Relaxed surfaces of CaSnF6 (P-31c)

Miller indices refer to the conventional cell with roughly a = 5.4 Å, c = 9.9 Å. A slab's termination, or an adsorbate's site, needn't be the most stable one. Unless it was free, the lattice is the bulk crystal's, which may come from another functional.

A (11-20) slab (8 Ca, 48 F and 8 Sn atoms), relaxed in r2SCAN+rVV10:
64
Lattice="9.1723 0 0 0 10.1709 0 0 0 26.5659" pbc="T T F"
F 5.438 1.957 7.938
F 3.734 7.043 7.938
F 7.409 4.129 8.313
F 1.763 9.215 8.313
F 8.092 1.473 8.775
F 1.08 6.559 8.775
Sn 6.54 2.627 9.324
Sn 2.632 7.713 9.324
Ca 9.036 4.935 9.646
Ca 0.136 10.021 9.646
F 5.102 3.778 10.06
F 4.071 8.863 10.06
F 1.43 3.572 10.448
F 7.742 8.658 10.448
F 6.067 1.206 10.641
F 3.105 6.291 10.641
F 7.746 3.42 10.7
F 1.426 8.506 10.7
F 2.885 1.326 11.227
F 6.287 6.411 11.227
F 0.21 1.257 11.346
F 8.962 6.343 11.346
Ca 4.574 5.058 11.797
Ca 4.599 10.144 11.797
Sn 1.552 2.489 12.109
Sn 7.62 7.575 12.109
F 3.033 3.651 12.687
F 6.14 8.737 12.687
F 6.101 3.752 12.879
F 3.071 8.837 12.879
F 0.298 3.719 12.992
F 8.874 8.805 12.992
F 4.884 1.366 13.574
F 4.288 6.452 13.574
F 1.515 1.334 13.687
F 7.657 6.419 13.687
F 7.619 1.434 13.879
F 1.554 6.52 13.879
Sn 6.138 2.596 14.457
Sn 3.034 7.681 14.457
Ca 9.16 0.027 14.768
Ca 0.013 5.112 14.768
F 4.796 3.828 15.22
F 4.376 8.913 15.22
F 7.472 3.76 15.338
F 1.701 8.845 15.338
F 3.16 1.665 15.866
F 1.481 3.88 15.925
F 6.013 6.751 15.866
F 7.691 8.965 15.925
F 6.016 1.513 16.118
F 3.156 6.598 16.118
F 0.516 1.308 16.506
F 8.657 6.393 16.506
Ca 4.45 0.15 16.919
Ca 4.722 5.235 16.919
Sn 1.954 2.458 17.242
Sn 7.218 7.544 17.242
F 3.506 3.612 17.791
F 5.666 8.698 17.791
F 2.823 0.956 18.253
F 6.349 6.042 18.253
F 0.852 3.128 18.628
F 8.321 8.213 18.628

A (10-10) slab (6 Ca, 36 F and 6 Sn atoms), relaxed in r2SCAN+rVV10:
48
Lattice="5.2956 0 0 0 10.1709 0 0 0 30.0832" pbc="T T F"
F 4.938 2.051 7.395
F 1.24 4.269 8.628
F 1.75 1.433 9.099
Sn 0.175 2.654 9.109
F 3.893 3.802 9.322
F 4.489 1.182 10.099
Ca 2.444 4.867 10.508
Ca 2.583 0.096 10.588
F 0.876 8.693 10.621
F 4.234 6.462 10.651
F 0.843 3.273 10.89
F 1.459 6.361 11.863
F 3.676 8.812 11.862
Sn 5.209 7.577 11.961
F 3.34 3.657 12.207
F 1.909 1.209 12.351
F 4.481 6.433 13.388
F 0.681 8.747 13.354
F 4.277 1.404 13.629
Sn 2.646 2.512 13.646
F 1.03 3.627 13.679
F 1.847 1.343 15.022
F 3.497 3.71 14.96
Ca 0.007 5.077 15.012
F 3.462 8.811 15.005
Ca 0.007 10.162 15.015
F 1.811 6.444 15.067
F 4.28 6.526 16.346
Sn 2.664 7.641 16.381
F 1.033 8.75 16.401
F 0.826 3.722 16.637
F 4.627 1.406 16.676
F 3.402 8.944 17.676
F 1.971 6.496 17.821
Sn 0.1 2.578 18.066
F 1.634 1.346 18.164
F 3.849 3.793 18.164
F 4.471 6.877 19.134
F 4.434 1.463 19.407
F 1.075 3.695 19.376
Ca 2.727 10.06 19.436
Ca 2.866 5.288 19.521
F 0.82 8.974 19.922
F 1.421 6.357 20.707
Sn 5.136 7.502 20.914
F 3.558 8.718 20.921
F 4.074 5.886 21.399
F 0.371 8.112 22.626

A (10-11) slab (12 Ca, 72 F and 12 Sn atoms), relaxed in r2SCAN+rVV10 with the first 38 atoms held:
96
Lattice="10.5912 0 0 2.6478 11.1571 0 0 0 27.6278" pbc="T T F"
Ca 2.648 2.751 11.724
Ca 7.943 2.751 11.724
F 4.535 9.844 11.691
F 9.83 9.844 11.691
F 3.409 6.815 11.756
F 8.704 6.815 11.756
F 4.449 3.931 12.433
F 9.745 3.931 12.433
F 3.409 0.83 12.657
F 8.704 0.83 12.657
F 6.903 9.241 13.027
F 12.199 9.241 13.027
F 6.142 6.074 13.399
F 11.438 6.074 13.399
Sn 5.296 10.333 13.466
Sn 10.591 10.333 13.466
F 1.607 3.389 13.634
F 6.903 3.389 13.634
Ca 2.648 7.387 13.814
Ca 7.943 7.387 13.814
F 1.04 0.227 13.994
F 6.336 0.227 13.994
Sn 5.296 4.44 14.162
Sn 10.591 4.44 14.162
F 4.449 8.7 14.229
F 9.745 8.7 14.229
F 3.688 5.532 14.6
F 8.984 5.532 14.6
F 4.535 2.786 14.971
F 9.83 2.786 14.971
F 6.142 10.843 15.195
F 11.438 10.843 15.195
Ca 5.296 0.866 15.904
Ca 10.591 0.866 15.904
F 6.056 4.93 15.937
F 11.352 4.93 15.937
F 7.183 7.959 15.872
F 12.478 7.959 15.872
F 10.771 2.092 7.852
F 5.649 2.121 8.042
F 11.988 10.664 8.139
F 7.465 5.908 8.193
F 6.721 10.804 8.217
F 2.115 5.625 8.253
Ca 11.298 4.011 8.869
F 9.418 10.906 9.045
F 4.083 10.989 8.992
F 3.883 7.947 9.143
Sn 10.341 0.759 9.257
F 9.12 7.864 9.306
Sn 5.163 0.86 9.372
F 4.524 5.194 9.674
F 9.701 5.176 9.668
Ca 10.762 9.311 9.715
Ca 5.566 9.433 9.674
F 8.881 1.979 9.781
F 3.533 1.934 9.865
Sn 3.028 6.339 9.892
Sn 8.05 6.307 9.957
F 11.975 7.43 10.081
F 6.52 7.52 10.306
F 0.803 2.137 10.388
F 1.99 4.678 10.637
F 7.189 10.638 10.668
F 12.459 10.649 10.651
F 7.3 4.702 10.828
F 6.126 1.74 10.883
F 1.817 1.877 16.745
F 3.291 10.072 16.8
F 3.403 4.135 16.96
F 8.724 4.124 16.977
F 8.602 10.095 16.991
F 7.14 1.479 17.24
F 4.071 7.254 17.322
F 9.207 7.344 17.547
Sn 7.563 8.434 17.736
Sn 2.541 8.467 17.671
F 9.654 1.638 17.847
F 4.411 1.683 17.762
Ca 10.421 5.463 17.913
Ca 5.025 5.34 17.954
F 6.068 9.58 17.954
F 11.481 9.598 17.96
Sn 2.78 2.757 18.256
F 12.063 6.91 18.322
Sn 8.194 2.857 18.371
F 6.708 6.826 18.485
F 6.509 3.785 18.636
F 1.173 3.867 18.583
Ca 9.885 10.763 18.759
F 3.87 3.97 19.411
F 3.126 8.865 19.435
F 8.476 9.148 19.375
F 9.194 4.11 19.489
F 2.294 1.496 19.586
F 7.763 1.524 19.775

A (2-1-12) slab (10 Ca, 60 F and 10 Sn atoms), relaxed in r2SCAN+rVV10:
80
Lattice="9.1723 0 0 0 11.4669 0 0 0 27.0016" pbc="T T F"
F 0.972 1.922 7.446
F 3.583 7.61 7.493
F 1.528 5.624 7.576
F 2.894 11.213 7.711
F 4.278 4.92 8.21
F 0.255 10.665 8.257
Sn 2.89 6.219 8.735
Sn 1.488 0.687 8.776
Ca 3.451 9.39 8.823
F 1.705 7.832 9.327
F 2.948 1.806 9.554
F 0.041 5.115 9.932
Ca 4.545 3.416 9.964
F 6.332 4.821 10.039
F 4.113 7.395 9.994
Ca 9.126 9.166 10.01
F 4.812 10.561 10.018
F 1.936 10.593 10.061
F 7.482 10.648 10.111
F 0.287 1.33 10.203
F 5.905 1.597 10.347
F 2.827 5.007 10.267
F 7.728 7.419 10.282
Sn 7.799 5.585 11.126
Sn 6.093 11.346 11.305
F 7.89 3.834 12.057
F 6.063 9.549 12.14
F 4.475 3.707 12.188
Ca 4.687 7.732 12.238
F 0.299 9.469 12.192
Ca 0.081 2.072 12.327
F 1.716 3.604 12.335
F 6.342 6.253 12.303
F 3.063 9.341 12.281
F 7.497 0.618 12.456
F 9.064 6.348 12.456
F 4.707 0.484 12.553
F 1.57 0.374 12.693
F 3.219 6.125 12.705
Sn 3.131 4.32 13.501
Sn 1.672 10.054 13.501
F 3.219 2.516 14.297
F 1.57 8.267 14.308
F 4.707 8.157 14.449
F 9.064 2.293 14.545
F 7.497 8.023 14.545
F 6.342 2.388 14.699
F 1.716 5.037 14.666
Ca 0.081 6.569 14.674
F 3.063 10.767 14.721
Ca 4.687 0.908 14.764
F 4.475 4.934 14.813
F 0.299 10.638 14.81
F 7.89 4.807 14.945
F 6.063 10.559 14.861
Sn 6.093 8.762 15.697
Sn 7.799 3.055 15.876
F 7.728 1.221 16.72
F 2.827 3.634 16.734
F 5.905 7.044 16.655
F 0.287 7.311 16.799
F 1.936 9.515 16.941
F 7.482 9.46 16.891
F 4.113 1.246 17.008
F 6.332 3.82 16.963
Ca 4.545 5.225 17.038
F 4.812 9.547 16.984
Ca 9.126 10.942 16.991
F 0.041 3.525 17.069
F 2.948 6.835 17.448
F 1.705 0.809 17.674
Sn 1.488 7.954 18.226
Ca 3.451 10.718 18.178
Sn 2.89 2.422 18.266
F 0.255 9.443 18.744
F 4.278 3.721 18.791
F 2.894 8.895 19.29
F 1.528 3.017 19.425
F 3.583 1.031 19.509
F 0.972 6.719 19.556

A (0001) slab (8 Ca, 48 F and 8 Sn atoms), relaxed in r2SCAN+rVV10 with the first 34 atoms held:
64
Lattice="5.2956 0 0 0 9.1723 0 0 0 35.3618" pbc="T T F"
Ca 0 0 12.595
Ca 2.648 4.586 12.595
F 4.535 1.641 13.963
F 1.607 3.107 13.963
F 4.449 4.425 13.963
F 1.887 6.227 13.963
F 4.255 7.693 13.963
F 1.801 9.011 13.963
Sn 0 3.057 15.138
Sn 2.648 7.644 15.138
F 0.761 1.641 16.314
F 3.688 3.107 16.314
F 0.847 4.425 16.314
F 3.409 6.227 16.314
F 1.04 7.693 16.314
F 3.494 9.011 16.314
Ca 0 0 17.681
Ca 2.648 4.586 17.681
F 1.801 0.161 19.048
F 4.255 1.479 19.048
F 1.887 2.945 19.048
F 4.449 4.748 19.048
F 1.607 6.065 19.048
F 4.535 7.532 19.048
Sn 2.648 1.529 20.224
Sn 0 6.115 20.224
F 3.494 0.161 21.399
F 1.04 1.479 21.399
F 3.409 2.945 21.399
F 0.847 4.748 21.399
F 3.688 6.065 21.399
F 0.761 7.532 21.399
Ca 0 0 22.766
Ca 2.648 4.586 22.766
F 2.302 0.524 8.505
F 4.617 1.702 8.782
F 1.236 6.592 8.848
F 4.089 7.294 8.986
Ca 0.355 8.884 9.106
F 1.886 3.244 9.169
F 4.393 4.367 9.158
Sn 2.966 1.843 9.846
Sn 5.107 5.915 10.005
F 3.936 0.33 10.808
F 1.36 1.053 10.89
F 0.489 7.586 11.07
F 0.853 4.869 11.312
F 3.654 6.047 11.342
F 3.513 2.86 11.442
F 4.431 1.726 23.92
F 4.289 7.712 24.02
F 1.795 8.889 24.05
F 2.159 6.172 24.292
F 1.288 3.533 24.472
F 4.007 4.256 24.554
Sn 2.837 7.844 25.357
Sn 4.978 2.743 25.516
F 3.55 0.219 26.204
F 0.762 1.342 26.193
Ca 2.293 4.874 26.255
F 3.855 6.465 26.376
F 1.412 7.166 26.514
F 3.326 2.884 26.58
F 0.346 4.062 26.857

A (11-20) slab (12 Ca, 72 F and 12 Sn atoms), relaxed in r2SCAN+rVV10 with the first 36 atoms held:
96
Lattice="9.1723 0 0 0 10.1709 0 0 0 31.8615" pbc="T T F"
F 6.065 3.718 12.999
F 3.107 8.804 12.999
F 1.479 1.367 13.566
F 7.693 6.453 13.566
F 4.748 1.367 13.76
F 7.532 1.367 13.846
F 1.641 6.453 13.846
F 4.425 6.453 13.76
Ca 0 0 14.607
Sn 6.115 2.543 14.607
Ca 0 5.085 14.607
Sn 3.057 7.628 14.607
F 7.532 3.718 15.368
F 1.641 8.804 15.368
F 4.748 3.718 15.453
F 4.425 8.804 15.453
F 1.479 3.718 15.647
F 7.693 8.804 15.647
F 6.065 1.367 16.214
F 3.107 6.453 16.214
F 0.161 1.367 16.408
F 9.011 6.453 16.408
F 2.945 1.367 16.494
F 6.227 6.453 16.494
Ca 4.586 0 17.255
Sn 1.529 2.543 17.255
Ca 4.586 5.085 17.255
Sn 7.644 7.628 17.255
F 2.945 3.718 18.015
F 6.227 8.804 18.015
F 0.161 3.718 18.101
F 9.011 8.804 18.101
F 6.065 3.718 18.295
F 3.107 8.804 18.295
F 1.479 1.367 18.862
F 7.693 6.453 18.862
F 5.313 1.939 8.077
F 3.859 7.025 8.077
F 7.332 4.085 8.303
F 1.841 9.17 8.303
F 7.999 1.442 8.786
F 1.173 6.528 8.786
Sn 6.486 2.622 9.399
Sn 2.686 7.707 9.399
Ca 9.016 4.925 9.539
Ca 0.156 10.011 9.539
F 5.099 3.814 10.166
F 4.073 8.899 10.166
F 1.44 3.584 10.316
F 7.732 8.67 10.316
F 7.758 3.447 10.691
F 1.414 8.532 10.691
F 6.051 1.242 10.768
F 3.122 6.328 10.768
F 0.244 1.264 11.217
F 2.93 1.37 11.183
F 8.928 6.349 11.217
F 6.242 6.455 11.183
Ca 4.57 0.011 11.923
Ca 4.602 5.096 11.923
Sn 1.552 2.525 11.987
Sn 7.62 7.611 11.987
F 2.987 3.694 12.65
F 6.185 8.78 12.65
F 0.258 3.733 12.837
F 8.914 8.818 12.837
F 4.845 1.353 19.024
F 4.328 6.438 19.024
F 7.573 1.391 19.212
F 1.599 6.477 19.212
Sn 6.138 2.56 19.874
Ca 9.157 5.074 19.938
Sn 3.034 7.646 19.874
Ca 0.016 10.16 19.938
F 4.83 3.822 20.645
F 4.342 8.907 20.645
F 7.517 3.716 20.679
F 1.656 8.801 20.679
F 1.464 3.843 21.094
F 7.708 8.929 21.094
F 3.172 1.639 21.17
F 6 6.724 21.17
F 6.026 1.501 21.545
F 3.146 6.587 21.545
F 0.513 1.271 21.695
F 8.659 6.357 21.695
Ca 4.43 0.16 22.322
Ca 4.743 5.246 22.322
Sn 1.9 2.464 22.462
Sn 7.273 7.549 22.462
F 3.413 3.643 23.076
F 5.759 8.728 23.076
F 2.745 1 23.559
F 6.427 6.086 23.559
F 0.727 3.146 23.784
F 8.446 8.232 23.784
